Relaxed surfaces of TaPt3 (P21/m)

Miller indices refer to the conventional cell with roughly a = 4.9 Å, b = 5.6 Å, c = 9.3 Å, beta = 100.5°. A slab's termination, or an adsorbate's site, needn't be the most stable one. Unless it was free, the lattice is the bulk crystal's, which may come from another functional.

A (100) slab (24 Pt and 8 Ta atoms), relaxed in RPBE:
32
Lattice="5.6299 0 0 0 9.4346 0 0 0 23.4707" pbc="T T F"
Pt 0.018 2.913 7.571
Pt 2.797 2.913 7.571
Pt 1.407 0.545 7.847
Ta 4.222 0.541 8.153
Pt 0.019 7.521 8.299
Pt 2.796 7.521 8.299
Pt 1.407 5.135 8.534
Ta 4.222 5.069 8.713
Ta 1.407 2.505 9.847
Pt 4.222 2.51 9.939
Pt 0.011 0.064 10.4
Pt 2.804 0.064 10.4
Ta 1.407 7.031 10.608
Pt 4.222 7.063 10.668
Pt 2.819 4.641 11.069
Pt 5.626 4.641 11.069
Pt 0.004 2.054 12.402
Pt 2.811 2.054 12.402
Pt 1.407 9.066 12.802
Ta 4.222 9.098 12.863
Pt 2.826 6.631 13.07
Pt 5.619 6.631 13.07
Pt 1.407 4.184 13.532
Ta 4.222 4.189 13.624
Ta 1.407 1.625 14.757
Pt 4.222 1.559 14.937
Pt 2.834 8.609 15.171
Pt 5.611 8.609 15.171
Ta 1.407 6.153 15.318
Pt 4.222 6.15 15.624
Pt 2.833 3.782 15.9
Pt 5.611 3.782 15.9

A (100) slab with C added as an adsorbate (1 C, 48 Pt and 16 Ta atoms), relaxed in RPBE with the first 32 atoms held:
65
Lattice="5.6299 9.4346 0 -5.6299 9.4346 0 0 0 23.4707" pbc="T T F"
Pt 0.018 2.913 6.321
Pt -2.833 12.348 6.321
Pt 0.018 12.348 6.321
Pt 2.797 12.348 6.321
Pt -4.222 9.979 6.597
Pt 1.407 9.979 6.597
Ta -1.407 9.976 6.903
Ta 4.222 9.976 6.903
Pt -2.834 7.521 7.049
Pt 0.019 7.521 7.049
Pt 2.796 7.521 7.049
Pt 0.019 16.955 7.049
Pt 1.407 5.135 7.284
Pt 1.407 14.57 7.284
Ta -1.407 5.069 7.463
Ta -1.407 14.504 7.463
Ta 1.407 2.505 8.597
Ta 1.407 11.94 8.597
Pt -1.407 2.51 8.689
Pt -1.407 11.945 8.689
Pt 0.011 0.064 9.15
Pt -2.826 9.499 9.15
Pt 0.011 9.499 9.15
Pt 2.804 9.499 9.15
Ta 1.407 7.031 9.358
Pt -1.407 7.063 9.418
Pt -1.407 16.498 9.418
Ta 1.407 16.466 9.358
Pt -0.004 4.641 9.819
Pt -2.811 14.075 9.819
Pt -0.004 14.075 9.819
Pt 2.819 14.075 9.819
Pt 0 2.062 11.142
Pt -2.824 11.511 11.135
Pt 0.009 11.489 11.145
Pt 2.812 11.482 11.147
Pt 1.41 9.042 11.536
Pt -4.193 9.089 11.565
Ta -1.39 9.097 11.594
Ta 4.225 9.092 11.599
Pt -2.814 6.64 11.844
Pt 2.825 6.631 11.817
Pt 0.011 16.086 11.813
Pt -0.039 6.621 11.86
Pt 1.4 4.205 12.279
Pt 1.408 13.615 12.268
Ta -1.425 4.155 12.366
Ta -1.404 13.638 12.377
Ta -4.241 11.099 13.497
Ta 1.405 11.055 13.501
Pt -1.434 11.035 13.626
Pt 4.222 10.976 13.686
Pt 2.826 8.606 13.93
Pt -2.822 8.697 13.937
Pt 0.023 8.679 13.918
Pt -0.047 18.046 13.884
Ta 1.428 6.172 14.086
Ta 1.282 15.52 14.177
Pt -1.417 15.594 14.395
Pt -1.261 6.091 14.533
Pt 2.82 13.139 14.638
Pt -0.035 3.714 14.652
Pt -2.816 13.231 14.651
Pt -0.038 13.186 14.661
C -2.788 7.134 15.096

A (100) slab with C added as an adsorbate (1 C, 48 Pt and 16 Ta atoms), relaxed in RPBE with the first 32 atoms held:
65
Lattice="5.6299 9.4346 0 -5.6299 9.4346 0 0 0 23.4707" pbc="T T F"
Pt 0.018 2.913 6.321
Pt -2.833 12.348 6.321
Pt 0.018 12.348 6.321
Pt 2.797 12.348 6.321
Pt -4.222 9.979 6.597
Pt 1.407 9.979 6.597
Ta -1.407 9.976 6.903
Ta 4.222 9.976 6.903
Pt -2.834 7.521 7.049
Pt 0.019 7.521 7.049
Pt 2.796 7.521 7.049
Pt 0.019 16.955 7.049
Pt 1.407 5.135 7.284
Pt 1.407 14.57 7.284
Ta -1.407 5.069 7.463
Ta -1.407 14.504 7.463
Ta 1.407 2.505 8.597
Ta 1.407 11.94 8.597
Pt -1.407 2.51 8.689
Pt -1.407 11.945 8.689
Pt 0.011 0.064 9.15
Pt -2.826 9.499 9.15
Pt 0.011 9.499 9.15
Pt 2.804 9.499 9.15
Ta 1.407 7.031 9.358
Pt -1.407 7.063 9.418
Pt -1.407 16.498 9.418
Ta 1.407 16.466 9.358
Pt -0.004 4.641 9.819
Pt -2.811 14.075 9.819
Pt -0.004 14.075 9.819
Pt 2.819 14.075 9.819
Pt 0.003 2.051 11.148
Pt -2.823 11.492 11.144
Pt 0.008 11.492 11.144
Pt 2.813 11.485 11.148
Pt -4.199 9.072 11.563
Ta -1.407 9.097 11.557
Pt 1.384 9.072 11.563
Ta 4.223 9.092 11.615
Pt 2.817 6.641 11.814
Pt -0.001 16.076 11.814
Pt -2.793 6.639 11.851
Pt -0.022 6.638 11.851
Pt 1.402 4.188 12.263
Pt 1.413 13.623 12.263
Ta -1.407 4.167 12.37
Ta -1.407 13.635 12.378
Ta -4.229 11.064 13.517
Ta 1.415 11.064 13.517
Pt -1.407 11.035 13.586
Pt 4.223 11.008 13.691
Pt 2.849 8.603 13.92
Pt -0.034 18.036 13.92
Pt -2.89 8.61 14.012
Pt 0.075 8.609 14.012
Ta 1.456 6.105 14.076
Ta 1.359 15.54 14.076
Pt -1.408 15.578 14.381
Pt -2.804 13.199 14.65
Pt -0.026 3.797 14.651
Pt -1.408 6.163 14.725
Pt -0.011 13.199 14.65
Pt 2.841 13.231 14.651
C -1.407 8.066 15.153

A (100) slab with O added as an adsorbate (1 O, 48 Pt and 16 Ta atoms), relaxed in RPBE with the first 32 atoms held:
65
Lattice="5.6299 9.4346 0 -5.6299 9.4346 0 0 0 23.4707" pbc="T T F"
Pt 0.018 2.913 6.321
Pt -2.833 12.348 6.321
Pt 0.018 12.348 6.321
Pt 2.797 12.348 6.321
Pt -4.222 9.979 6.597
Pt 1.407 9.979 6.597
Ta -1.407 9.976 6.903
Ta 4.222 9.976 6.903
Pt -2.834 7.521 7.049
Pt 0.019 7.521 7.049
Pt 2.796 7.521 7.049
Pt 0.019 16.955 7.049
Pt 1.407 5.135 7.284
Pt 1.407 14.57 7.284
Ta -1.407 5.069 7.463
Ta -1.407 14.504 7.463
Ta 1.407 2.505 8.597
Ta 1.407 11.94 8.597
Pt -1.407 2.51 8.689
Pt -1.407 11.945 8.689
Pt 0.011 0.064 9.15
Pt -2.826 9.499 9.15
Pt 0.011 9.499 9.15
Pt 2.804 9.499 9.15
Ta 1.407 7.031 9.358
Pt -1.407 7.063 9.418
Pt -1.407 16.498 9.418
Ta 1.407 16.466 9.358
Pt -0.004 4.641 9.819
Pt -2.811 14.075 9.819
Pt -0.004 14.075 9.819
Pt 2.819 14.075 9.819
Pt 0.005 2.064 11.144
Pt -2.821 11.499 11.144
Pt 0.003 11.494 11.149
Pt 2.812 11.494 11.149
Pt 1.407 9.067 11.546
Pt -4.223 9.063 11.555
Ta -1.412 9.107 11.616
Ta 4.226 9.107 11.617
Pt -2.817 6.639 11.811
Pt -0.015 6.644 11.811
Pt 2.829 6.645 11.811
Pt 0.002 16.073 11.813
Pt 1.407 4.198 12.274
Pt 1.408 13.618 12.267
Ta -1.427 4.209 12.359
Ta -1.388 13.643 12.359
Ta -4.223 11.073 13.481
Ta 1.407 11.094 13.492
Pt -1.407 10.996 13.682
Pt 4.223 10.997 13.683
Pt -2.778 8.619 13.886
Pt -0.005 8.63 13.919
Pt 2.819 8.632 13.919
Pt -0.038 18.053 13.885
Ta 1.408 6.156 14.063
Pt -1.344 6.149 14.338
Pt -1.474 15.584 14.337
Ta 1.41 15.662 14.536
Pt -0.01 3.767 14.632
Pt -2.805 13.199 14.631
Pt -0.026 13.22 14.638
Pt 2.84 13.22 14.638
O 1.402 16.155 16.209

A (100) slab with O added as an adsorbate (1 O, 48 Pt and 16 Ta atoms), relaxed in RPBE with the first 32 atoms held:
65
Lattice="5.6299 9.4346 0 -5.6299 9.4346 0 0 0 23.4707" pbc="T T F"
Pt 0.018 2.913 6.321
Pt -2.833 12.348 6.321
Pt 0.018 12.348 6.321
Pt 2.797 12.348 6.321
Pt -4.222 9.979 6.597
Pt 1.407 9.979 6.597
Ta -1.407 9.976 6.903
Ta 4.222 9.976 6.903
Pt -2.834 7.521 7.049
Pt 0.019 7.521 7.049
Pt 2.796 7.521 7.049
Pt 0.019 16.955 7.049
Pt 1.407 5.135 7.284
Pt 1.407 14.57 7.284
Ta -1.407 5.069 7.463
Ta -1.407 14.504 7.463
Ta 1.407 2.505 8.597
Ta 1.407 11.94 8.597
Pt -1.407 2.51 8.689
Pt -1.407 11.945 8.689
Pt 0.011 0.064 9.15
Pt -2.826 9.499 9.15
Pt 0.011 9.499 9.15
Pt 2.804 9.499 9.15
Ta 1.407 7.031 9.358
Pt -1.407 7.063 9.418
Pt -1.407 16.498 9.418
Ta 1.407 16.466 9.358
Pt -0.004 4.641 9.819
Pt -2.811 14.075 9.819
Pt -0.004 14.075 9.819
Pt 2.819 14.075 9.819
Pt -2.81 11.491 11.141
Pt 0.006 2.057 11.153
Pt 0.022 11.504 11.156
Pt 2.816 11.502 11.152
Pt -4.217 9.052 11.539
Pt 1.415 9.062 11.54
Ta -1.404 9.102 11.606
Ta 4.225 9.098 11.611
Pt -0.025 6.632 11.83
Pt 2.826 6.628 11.816
Pt -0.016 16.091 11.762
Pt -2.804 6.617 11.857
Pt 1.418 4.186 12.273
Pt 1.42 13.648 12.324
Ta -1.389 4.173 12.377
Ta -1.378 13.638 12.371
Ta -4.207 11.048 13.485
Ta 1.427 11.062 13.497
Pt -1.437 11.007 13.667
Pt 4.193 10.999 13.719
Pt -2.775 8.625 13.894
Pt 2.85 8.571 13.917
Pt 0.013 8.678 13.914
Pt -0.014 18.075 13.91
Ta 1.414 6.145 14.063
Ta 1.392 15.629 14.229
Pt -1.18 6.162 14.411
Pt -1.324 15.586 14.37
Pt -0.021 13.149 14.646
Pt 0.039 3.659 14.654
Pt 2.882 13.148 14.693
Pt -2.785 13.272 14.655
O -3.29 5.752 15.745

A (100) slab (48 Pt and 16 Ta atoms), relaxed in RPBE with the first 32 atoms held:
64
Lattice="5.6299 9.4346 0 -5.6299 9.4346 0 0 0 23.4707" pbc="T T F"
Pt 0.018 2.913 6.321
Pt -2.833 12.348 6.321
Pt 0.018 12.348 6.321
Pt 2.797 12.348 6.321
Pt -4.222 9.979 6.597
Pt 1.407 9.979 6.597
Ta -1.407 9.976 6.903
Ta 4.222 9.976 6.903
Pt -2.834 7.521 7.049
Pt 0.019 7.521 7.049
Pt 2.796 7.521 7.049
Pt 0.019 16.955 7.049
Pt 1.407 5.135 7.284
Pt 1.407 14.57 7.284
Ta -1.407 5.069 7.463
Ta -1.407 14.504 7.463
Ta 1.407 2.505 8.597
Ta 1.407 11.94 8.597
Pt -1.407 2.51 8.689
Pt -1.407 11.945 8.689
Pt 0.011 0.064 9.15
Pt -2.826 9.499 9.15
Pt 0.011 9.499 9.15
Pt 2.804 9.499 9.15
Ta 1.407 7.031 9.358
Pt -1.407 7.063 9.418
Pt -1.407 16.498 9.418
Ta 1.407 16.466 9.358
Pt -0.004 4.641 9.819
Pt -2.811 14.075 9.819
Pt -0.004 14.075 9.819
Pt 2.819 14.075 9.819
Pt 0.004 2.055 11.15
Pt -2.819 11.49 11.15
Pt 0.006 11.492 11.15
Pt 2.809 11.492 11.151
Pt -4.222 9.066 11.553
Ta -1.407 9.102 11.615
Pt 1.407 9.066 11.552
Ta 4.222 9.101 11.615
Pt -2.801 6.632 11.817
Pt -0.012 6.631 11.82
Pt 2.827 6.631 11.82
Pt -0.014 16.066 11.817
Pt 1.408 4.185 12.28
Pt 1.407 13.622 12.281
Ta -1.407 4.191 12.376
Ta -1.408 13.625 12.376
Ta -4.222 11.061 13.508
Ta 1.407 11.06 13.507
Pt -1.407 10.996 13.682
Pt 4.223 10.996 13.682
Pt -2.798 8.612 13.922
Pt -0.02 8.608 13.921
Pt 2.835 8.608 13.921
Pt -0.017 18.046 13.922
Ta 1.408 6.156 14.065
Ta 1.408 15.591 14.062
Pt -1.411 6.151 14.37
Pt -1.406 15.585 14.37
Pt -0.017 13.216 14.648
Pt 2.832 13.216 14.648
Pt -0.018 3.786 14.651
Pt -2.797 13.22 14.651
